Relaxed crystal structures

Cr2ReO6 (P42/mnm), relaxed in r2SCANh:
{"group": "P4_2/mnm", "cell": {"a": 4.51, "c": 8.995}, "sites": [["Cr", "4e", 0, 0, 0.3337], ["Re", "2a", 0, 0, 0], ["O", "4f", 0.2959, 0.2959, 0], ["O", "8j", 0.3072, 0.3072, 0.3365]]}

Cr2UO6 (P42/mnm), relaxed in r2SCAN+U:
{"group": "P4_2/mnm", "cell": {"a": 4.694, "c": 9.326}, "sites": [["Cr", "4e", 0, 0, 0.334], ["U", "2a", 0, 0, 0], ["O", "4f", 0.3154, 0.3154, 0], ["O", "8j", 0.302, 0.302, 0.328]]}
